Relaxed structures: P4/mmm TiAlN2(001) [rock salt (100)] on P4/mmm NbIr(101)

5 cells of TiAlN2(001) on 3 of NbIr(101), with [100] along [010]; the film is strained by −1.5% and −2.4% in the plane and +1.9% along its normal. The learned potential PET-MAD placed the film on the substrate, for up to three pairs of terminations. DFT then relaxed up to 6 Å on each side of the interface, with the rest of the substrate held and the rest of the film rigid, and the same atoms of each slab alone.

The interface (15 Al, 18 Ir, 30 N, 18 Nb and 15 Ti atoms), relaxed in r2SCAN+rVV10:
96
Lattice="2.8529 0 0 0 14.3923 0 0 0 38.4" pbc="T T F"
Nb 0.001 0.374 6.808
Nb 0.001 5.172 6.808
Nb 0.001 9.969 6.808
Ir 1.431 2.772 7
Ir 1.431 7.569 7
Ir 1.431 12.367 7
Ir 1.426 0.454 9.028
Ir 1.426 5.251 9.028
Ir 1.426 10.049 9.028
Nb 2.852 2.817 9.252
Nb 2.852 7.615 9.252
Nb 2.852 12.412 9.252
Ir 1.426 2.107 11.473
Nb 0 4.505 11.473
Ir 1.426 6.904 11.473
Nb 0 9.303 11.473
Ir 1.426 11.701 11.473
Nb 0 14.1 11.473
Nb 0 1.404 13.767
Ir 1.426 3.803 13.767
Nb 0 6.202 13.767
Ir 1.426 8.601 13.767
Nb 0 10.999 13.767
Ir 1.426 13.398 13.767
Nb 0.001 12.699 15.853
Nb 0 3.087 16.015
Nb 0 7.926 16.025
Ir 1.427 0.678 16.193
Ir 1.427 5.471 16.198
Ir 1.427 10.284 16.199
Ir 1.427 12.724 18.034
Ir 1.427 3.015 18.314
Ir 1.427 8.048 18.312
Nb 0 5.521 18.504
Nb 0 0.591 18.554
Nb 0 10.457 18.558
Ti 1.427 12.717 20.524
Ti 1.427 4.063 20.712
Ti 1.427 6.987 20.698
Ti 1.427 1.327 20.881
N 0 5.525 20.881
Ti 1.427 9.726 20.908
N 0 11.241 20.865
N 0 14.198 20.861
N 0 2.714 21.2
N 0 8.335 21.199
Al 0 11.306 22.9
Al 0 14.14 22.89
Al 0 5.524 22.958
N 1.427 12.722 23.017
N 1.427 1.166 23.095
Al 0 2.679 23.083
N 1.427 4.131 23.136
N 1.427 6.916 23.139
Al 0 8.362 23.086
N 1.427 9.883 23.095
Ti 1.427 1.178 25.181
N 0 2.639 25.217
Ti 1.427 4.101 25.213
Ti 1.427 6.945 25.214
N 0 8.407 25.217
Ti 1.427 9.868 25.18
Ti 1.427 12.72 25.182
N 0 5.523 25.302
N 0 11.29 25.252
N 0 14.15 25.256
N 1.427 1.206 27.348
Al 0 2.645 27.348
N 1.427 4.084 27.348
Al 0 5.523 27.348
N 1.427 6.962 27.348
Al 0 8.402 27.348
N 1.427 9.841 27.348
Al 0 11.28 27.348
N 1.427 12.719 27.348
Al 0 14.159 27.348
Ti 1.427 1.205 29.464
N 0.001 2.644 29.462
Ti 1.427 4.084 29.464
N 0.001 5.523 29.462
Ti 1.427 6.962 29.464
N 0.001 8.401 29.462
Ti 1.427 9.841 29.464
N 0.001 11.28 29.462
Ti 1.427 12.719 29.464
N 0.001 14.158 29.462
Al 2.852 2.647 31.572
Al 2.852 5.526 31.572
Al 2.852 8.404 31.572
Al 2.852 11.283 31.572
Al 2.852 14.161 31.572
N 1.423 1.206 31.657
N 1.423 4.085 31.657
N 1.423 6.963 31.657
N 1.423 9.841 31.657
N 1.423 12.72 31.657

The strained slab of P4/mmm TiAlN2(001) [rock salt (100)] alone (15 Al, 30 N and 15 Ti atoms), relaxed in r2SCAN+rVV10:
60
Lattice="2.8529 0 0 0 14.3923 0 0 0 24" pbc="T T F"
N 0.003 2.635 6.642
N 0.003 5.513 6.642
N 0.003 8.392 6.642
N 0.003 11.27 6.642
N 0.003 14.148 6.642
Ti 1.429 1.195 6.699
Ti 1.429 4.074 6.699
Ti 1.429 6.952 6.699
Ti 1.429 9.831 6.699
Ti 1.429 12.709 6.699
N 1.429 1.195 8.755
Al 0.003 2.634 8.764
N 1.429 4.074 8.755
Al 0.003 5.513 8.764
N 1.429 6.952 8.755
Al 0.003 8.392 8.764
N 1.429 9.831 8.755
Al 0.003 11.27 8.764
N 1.429 12.709 8.755
Al 0.003 14.148 8.764
Ti 1.429 1.195 10.884
N 0.003 2.635 10.881
Ti 1.429 4.074 10.884
N 0.003 5.513 10.881
Ti 1.429 6.952 10.884
N 0.003 8.391 10.881
Ti 1.429 9.831 10.884
N 0.002 11.27 10.881
Ti 1.429 12.709 10.884
N 0.002 14.148 10.881
N 1.429 1.195 13.006
Al 0.002 2.635 13.006
N 1.429 4.074 13.006
Al 0.002 5.513 13.006
N 1.429 6.952 13.006
Al 0.002 8.391 13.006
N 1.429 9.831 13.006
Al 0.002 11.27 13.006
N 1.429 12.709 13.006
Al 0.002 14.148 13.006
Ti 1.429 1.195 15.122
N 0.003 2.634 15.12
Ti 1.429 4.073 15.122
N 0.003 5.513 15.12
Ti 1.429 6.952 15.122
N 0.003 8.391 15.12
Ti 1.429 9.83 15.122
N 0.003 11.27 15.12
Ti 1.429 12.709 15.122
N 0.003 14.148 15.12
Al 0.001 2.637 17.23
Al 0.001 5.516 17.23
Al 0.001 8.394 17.23
Al 0.001 11.273 17.23
Al 0.001 14.151 17.23
N 1.425 1.196 17.315
N 1.425 4.074 17.315
N 1.425 6.953 17.315
N 1.425 9.831 17.315
N 1.425 12.71 17.315

The interface (15 Al, 18 Ir, 30 N, 18 Nb and 15 Ti atoms), relaxed in r2SCAN+rVV10:
96
Lattice="2.8529 0 0 0 14.3923 0 0 0 38.4" pbc="T T F"
Nb 0.001 0.374 6.857
Nb 0.001 5.172 6.857
Nb 0.001 9.969 6.857
Ir 1.431 2.772 7.049
Ir 1.431 7.569 7.049
Ir 1.431 12.367 7.049
Ir 1.426 0.454 9.078
Ir 1.426 5.251 9.078
Ir 1.426 10.049 9.078
Nb 2.852 2.817 9.301
Nb 2.852 7.615 9.301
Nb 2.852 12.412 9.301
Ir 1.426 2.107 11.522
Nb 0 4.505 11.522
Ir 1.426 6.904 11.522
Nb 0 9.303 11.522
Ir 1.426 11.701 11.522
Nb 0 14.1 11.522
Nb 0 1.404 13.816
Ir 1.426 3.803 13.816
Nb 0 6.202 13.816
Ir 1.426 8.601 13.816
Nb 0 10.999 13.816
Ir 1.426 13.398 13.816
Nb 0 3.156 15.964
Nb 0.001 7.875 15.95
Nb 0.001 12.698 16.089
Ir 1.427 0.669 16.239
Ir 1.427 10.276 16.243
Ir 1.427 5.513 16.312
Ir 1.427 3.243 18.149
Ir 1.427 7.856 18.143
Ir 1.427 12.748 18.366
Nb 0.001 0.871 18.541
Nb 0.001 10.195 18.558
Nb 0.001 5.55 18.811
Al 1.427 2.72 20.576
Al 1.427 8.311 20.573
Al 1.427 11.386 20.778
Al 1.427 14.057 20.778
N 0.001 1.155 20.902
N 0.001 9.888 20.905
N 0.001 4.097 21.095
N 0.001 6.933 21.087
Al 1.427 5.512 21.158
N 0.001 12.72 21.201
Ti 0.001 1.207 22.992
Ti 0.001 9.832 22.984
Ti 0.001 4.022 23.139
Ti 0.001 7.014 23.134
N 1.427 5.518 23.202
N 1.427 8.423 23.247
N 1.427 11.269 23.246
Ti 0.001 12.716 23.161
N 1.427 14.161 23.248
N 1.427 2.614 23.252
N 0.001 1.2 25.32
Al 1.427 2.613 25.274
N 0.001 4.082 25.318
Al 1.427 5.519 25.264
N 0.001 6.956 25.316
Al 1.427 8.424 25.271
N 0.001 9.838 25.319
Al 1.427 11.258 25.268
N 0.001 12.714 25.343
Al 1.427 14.171 25.27
Ti 0.001 1.201 27.44
N 1.427 2.64 27.44
Ti 0.001 4.079 27.44
N 1.427 5.519 27.44
Ti 0.001 6.958 27.44
N 1.427 8.397 27.44
Ti 0.001 9.836 27.44
N 1.427 11.275 27.44
Ti 0.001 12.715 27.44
N 1.427 14.154 27.44
N 2.853 1.202 29.547
Al 1.428 2.641 29.546
N 2.853 4.08 29.547
Al 1.428 5.52 29.546
N 2.853 6.958 29.547
Al 1.428 8.398 29.546
N 2.853 9.837 29.547
Al 1.428 11.277 29.546
N 2.853 12.715 29.547
Al 1.428 14.155 29.546
Ti 2.852 1.201 31.581
N 1.426 2.641 31.648
Ti 2.852 4.08 31.581
N 1.426 5.519 31.648
Ti 2.852 6.958 31.581
N 1.426 8.398 31.648
Ti 2.852 9.837 31.581
N 1.426 11.276 31.648
Ti 2.852 12.715 31.581
N 1.426 14.155 31.648

The strained slab of P4/mmm TiAlN2(001) [rock salt (100)] alone (15 Al, 30 N and 15 Ti atoms), relaxed in r2SCAN+rVV10:
60
Lattice="2.8529 0 0 0 14.3923 0 0 0 24" pbc="T T F"
N 0.004 1.198 6.647
N 0.004 4.077 6.647
N 0.004 6.955 6.647
N 0.004 9.834 6.647
N 0.004 12.712 6.647
Al 1.43 2.638 6.748
Al 1.43 5.516 6.748
Al 1.43 8.395 6.748
Al 1.43 11.273 6.748
Al 1.43 14.151 6.748
Ti 0.004 1.198 8.84
N 1.43 2.638 8.839
Ti 0.004 4.077 8.84
N 1.43 5.516 8.839
Ti 0.004 6.955 8.84
N 1.43 8.394 8.839
Ti 0.004 9.834 8.84
N 1.43 11.273 8.839
Ti 0.004 12.712 8.84
N 1.43 14.151 8.839
N 0.004 1.198 10.983
Al 1.43 2.637 10.967
N 0.004 4.077 10.983
Al 1.43 5.516 10.967
N 0.004 6.955 10.983
Al 1.43 8.394 10.967
N 0.004 9.833 10.983
Al 1.43 11.273 10.967
N 0.004 12.712 10.983
Al 1.43 14.151 10.967
Ti 0.004 1.198 13.105
N 1.431 2.637 13.105
Ti 0.004 4.076 13.105
N 1.431 5.516 13.105
Ti 0.004 6.955 13.105
N 1.431 8.394 13.105
Ti 0.004 9.833 13.105
N 1.431 11.273 13.105
Ti 0.004 12.712 13.105
N 1.431 14.151 13.105
N 0.003 1.199 15.211
Al 1.431 2.638 15.21
N 0.003 4.077 15.211
Al 1.431 5.517 15.21
N 0.003 6.956 15.211
Al 1.431 8.395 15.21
N 0.003 9.834 15.211
Al 1.431 11.274 15.21
N 0.003 12.713 15.211
Al 1.431 14.152 15.21
Ti 0.003 1.198 17.246
Ti 0.003 4.077 17.246
Ti 0.003 6.955 17.246
Ti 0.003 9.834 17.246
Ti 0.003 12.712 17.246
N 1.429 2.638 17.312
N 1.429 5.517 17.312
N 1.429 8.395 17.312
N 1.429 11.274 17.312
N 1.429 14.152 17.312
